Relaxed structures: R-3c Ti2O3(01-12) on Im-3m W(110)

3 cells of Ti2O3(01-12) on 12 of W(110), with [01-1-1] along [1-1-1]; the film is strained by +1.3% and +0.4% in the plane and −0.5% along its normal. The learned potential PET-MAD placed the film on the substrate, for up to three pairs of terminations. DFT then relaxed up to 6 Å on each side of the interface, with the rest of the substrate held and the rest of the film rigid, and the same atoms of each slab alone.

The interface (72 O, 48 Ti and 72 W atoms), relaxed in r2SCAN+rVV10:
192
Lattice="5.4713 0 0 0 15.4751 0 0 0 40.32" pbc="T T F"
W 0.913 1.292 6.968
W 3.648 1.292 6.968
W 0.001 3.872 6.968
W 2.737 3.872 6.968
W 1.825 6.451 6.968
W 4.56 6.451 6.968
W 0.913 9.03 6.968
W 3.648 9.03 6.968
W 0.001 11.609 6.968
W 2.737 11.609 6.968
W 1.825 14.188 6.968
W 4.56 14.188 6.968
W 0.001 0.001 9.119
W 2.737 0.001 9.119
W 1.825 2.58 9.119
W 4.561 2.58 9.119
W 0.913 5.16 9.119
W 3.649 5.16 9.119
W 0.001 7.739 9.119
W 2.737 7.739 9.119
W 1.825 10.318 9.119
W 4.561 10.318 9.119
W 0.913 12.897 9.119
W 3.649 12.897 9.119
W 0.912 1.29 11.347
W 3.647 1.29 11.347
W 0 3.869 11.347
W 2.736 3.869 11.347
W 1.824 6.448 11.347
W 4.559 6.448 11.347
W 0.912 9.027 11.347
W 3.647 9.027 11.347
W 0 11.606 11.347
W 2.736 11.606 11.347
W 1.824 14.185 11.347
W 4.559 14.185 11.347
W 0.001 -0.001 13.582
W 2.737 -0.001 13.578
W 1.815 2.577 13.581
W 4.55 2.58 13.589
W 0.898 5.159 13.579
W 3.63 5.159 13.579
W 2.73 7.739 13.582
W 5.466 7.736 13.584
W 1.833 10.317 13.575
W 4.565 10.316 13.583
W 0.924 12.893 13.585
W 3.662 12.898 13.583
W 0.922 1.276 15.819
W 3.656 1.283 15.823
W 2.686 3.883 15.822
W 5.426 3.885 15.811
W 1.802 6.447 15.822
W 4.532 6.442 15.799
W 0.914 9.039 15.802
W 3.643 9.032 15.826
W 0.045 11.589 15.813
W 2.779 11.597 15.821
W 1.83 14.197 15.819
W 4.57 14.199 15.81
W 1.795 2.548 17.963
W 4.552 2.598 17.984
W 2.696 7.708 17.991
W 5.429 7.754 17.978
W 0.944 12.897 18.003
W 3.696 12.897 17.963
W 0.029 0.043 18.104
W 3.482 5.122 18.088
W 0.727 5.219 18.082
W 1.954 10.319 18.081
W 4.707 10.318 18.079
W 2.772 15.456 18.119
O 0.162 0.25 20.198
O 3.321 4.771 20.191
O 0.555 5.41 20.19
O 2.194 10.342 20.189
O 4.934 10.323 20.226
O 2.846 15.197 20.209
Ti 3.943 1.325 20.334
Ti 1.507 3.736 20.328
Ti 4.296 6.517 20.31
Ti 0.883 8.896 20.285
Ti 3.585 11.758 20.333
Ti 1.184 14.056 20.349
O 2.416 7.526 21.093
O 5.247 2.853 21.209
O 5.013 13.118 21.274
O 2.498 2.303 21.356
O 2.289 12.745 21.423
O 5.144 7.933 21.454
Ti 0.734 11.471 21.696
Ti 3.533 9.154 21.757
Ti 0.874 1.248 21.931
Ti 3.783 3.929 21.941
Ti 1.041 6.402 21.902
Ti 3.583 14.271 21.918
O 4.456 0.511 22.408
O 1.891 4.7 22.423
O 4.591 5.606 22.412
O 1.671 9.817 22.452
O 4.403 10.797 22.505
O 1.679 15.052 22.476
O 0.844 2.111 23.724
O 3.62 3.067 23.74
O 0.891 7.248 23.739
O 3.548 8.244 23.678
O 0.798 12.409 23.706
O 3.563 13.417 23.739
Ti 4.449 1.289 24.212
Ti 1.745 3.892 24.193
Ti 4.475 6.501 24.176
Ti 1.718 9.042 24.181
Ti 4.444 11.629 24.197
Ti 1.677 14.145 24.194
O 2.84 0.313 24.914
O 0.126 4.856 24.896
O 2.879 5.499 24.905
O 0.107 10.011 24.924
O 2.841 10.648 24.919
O 0.109 15.169 24.908
Ti 1.232 1.295 25.569
Ti 3.966 3.881 25.574
Ti 1.232 6.454 25.569
Ti 3.966 9.039 25.574
Ti 1.232 11.612 25.569
Ti 3.966 14.198 25.574
O 4.861 2.128 26.043
O 2.121 3.069 26.04
O 4.861 7.286 26.043
O 2.121 8.227 26.04
O 4.861 12.444 26.043
O 2.121 13.386 26.04
O 1.228 0.492 27.409
O 3.972 4.711 27.412
O 1.228 5.65 27.409
O 3.972 9.869 27.412
O 1.228 10.809 27.409
O 3.972 15.027 27.412
Ti 4.86 1.327 27.882
Ti 2.125 3.898 27.877
Ti 4.86 6.485 27.882
Ti 2.125 9.056 27.877
Ti 4.86 11.643 27.882
Ti 2.125 14.215 27.877
O 3.213 2.275 28.572
O 0.49 2.925 28.576
O 3.213 7.433 28.572
O 0.49 8.083 28.576
O 3.213 12.591 28.572
O 0.49 13.241 28.576
Ti 1.591 1.291 29.235
Ti 4.327 3.911 29.232
Ti 1.591 6.45 29.235
Ti 4.327 9.07 29.232
Ti 1.591 11.608 29.235
Ti 4.327 14.228 29.232
O 5.23 0.492 29.743
O 2.495 4.71 29.744
O 5.23 5.651 29.743
O 2.495 9.868 29.744
O 5.23 10.809 29.743
O 2.495 15.027 29.744
O 4.383 3.064 31.05
O 4.383 8.222 31.05
O 4.383 13.38 31.05
O 1.651 2.132 31.054
O 1.651 7.29 31.054
O 1.651 12.448 31.054
Ti 5.299 1.309 31.633
Ti 2.565 3.89 31.631
Ti 5.299 6.468 31.633
Ti 2.565 9.049 31.631
Ti 5.299 11.626 31.633
Ti 2.565 14.207 31.631
O 3.69 0.316 32.379
O 0.953 4.884 32.369
O 3.69 5.474 32.379
O 0.953 10.042 32.369
O 3.69 10.633 32.379
O 0.953 15.201 32.369
Ti 2.096 1.489 32.837
Ti 4.835 3.713 32.831
Ti 2.096 6.648 32.837
Ti 4.835 8.871 32.831
Ti 2.096 11.806 32.837
Ti 4.835 14.03 32.831
O 0.391 2.177 33.381
O 3.13 3.022 33.379
O 0.391 7.336 33.381
O 3.13 8.18 33.379
O 0.391 12.494 33.381
O 3.13 13.338 33.379

The strained slab of R-3c Ti2O3(01-12) alone (72 O and 48 Ti atoms), relaxed in r2SCAN+rVV10:
120
Lattice="5.4713 0 0 0 15.4751 0 0 0 26.88" pbc="T T F"
O 0.356 0.424 6.79
O 3.092 4.757 6.793
O 0.356 5.583 6.793
O 3.092 9.915 6.795
O 0.355 10.742 6.79
O 3.092 15.073 6.795
Ti 4.094 1.143 7.328
Ti 1.358 4.039 7.328
Ti 4.093 6.301 7.328
Ti 1.357 9.199 7.328
Ti 4.094 11.46 7.328
Ti 1.357 14.357 7.329
O 2.471 2.278 7.802
O 5.207 2.905 7.801
O 2.472 7.437 7.803
O 5.208 8.063 7.803
O 2.471 12.595 7.802
O 5.207 13.222 7.801
Ti 0.85 1.313 8.548
Ti 3.587 3.868 8.548
Ti 0.85 6.473 8.549
Ti 3.586 9.025 8.549
Ti 0.849 11.63 8.548
Ti 3.587 14.183 8.549
O 4.514 0.464 9.113
O 1.779 4.717 9.113
O 4.515 5.623 9.114
O 1.78 9.876 9.113
O 4.513 10.781 9.113
O 1.78 15.034 9.113
O 0.87 2.127 10.428
O 3.605 3.056 10.429
O 0.87 7.285 10.428
O 3.605 8.214 10.429
O 0.87 12.444 10.428
O 3.605 13.373 10.429
Ti 4.5 1.321 10.931
Ti 1.762 3.862 10.932
Ti 4.5 6.479 10.931
Ti 1.763 9.021 10.932
Ti 4.5 11.637 10.931
Ti 1.762 14.179 10.932
O 2.878 0.331 11.604
O 0.14 4.849 11.603
O 2.878 5.489 11.603
O 0.14 10.008 11.603
O 2.878 10.648 11.604
O 0.14 15.166 11.603
Ti 1.247 1.293 12.28
Ti 3.982 3.879 12.285
Ti 1.247 6.452 12.28
Ti 3.982 9.038 12.285
Ti 1.247 11.61 12.28
Ti 3.982 14.196 12.285
O 4.877 2.126 12.754
O 2.136 3.067 12.751
O 4.877 7.284 12.754
O 2.136 8.226 12.751
O 4.877 12.443 12.754
O 2.136 13.384 12.751
O 1.243 0.49 14.12
O 3.987 4.709 14.122
O 1.243 5.649 14.12
O 3.987 9.867 14.122
O 1.243 10.807 14.12
O 3.987 15.026 14.122
Ti 4.875 1.325 14.593
Ti 2.14 3.896 14.588
Ti 4.875 6.483 14.593
Ti 2.14 9.055 14.588
Ti 4.875 11.642 14.593
Ti 2.14 14.213 14.588
O 3.228 2.273 15.283
O 0.506 2.923 15.287
O 3.228 7.431 15.283
O 0.506 8.081 15.287
O 3.228 12.59 15.283
O 0.506 13.24 15.287
Ti 1.606 1.29 15.946
Ti 4.343 3.91 15.943
Ti 1.606 6.448 15.946
Ti 4.343 9.068 15.943
Ti 1.606 11.607 15.946
Ti 4.343 14.226 15.943
O 5.245 0.49 16.454
O 2.51 4.708 16.455
O 5.245 5.649 16.454
O 2.51 9.867 16.455
O 5.245 10.807 16.454
O 2.51 15.025 16.455
O 1.666 2.13 17.765
O 4.398 3.062 17.761
O 1.666 7.288 17.765
O 4.398 8.22 17.761
O 1.666 12.447 17.765
O 4.398 13.379 17.761
Ti 5.314 1.307 18.344
Ti 2.58 3.889 18.342
Ti 5.314 6.466 18.344
Ti 2.58 9.047 18.342
Ti 5.314 11.624 18.344
Ti 2.58 14.205 18.342
O 3.706 0.314 19.09
O 0.968 4.882 19.08
O 3.706 5.472 19.09
O 0.968 10.041 19.08
O 3.706 10.631 19.09
O 0.968 15.199 19.08
Ti 2.111 1.488 19.548
Ti 4.85 3.711 19.542
Ti 2.111 6.646 19.548
Ti 4.85 8.869 19.542
Ti 2.111 11.804 19.548
Ti 4.85 14.028 19.542
O 0.406 2.176 20.092
O 3.145 3.02 20.09
O 0.406 7.334 20.092
O 3.145 8.178 20.09
O 0.406 12.492 20.092
O 3.145 13.337 20.09
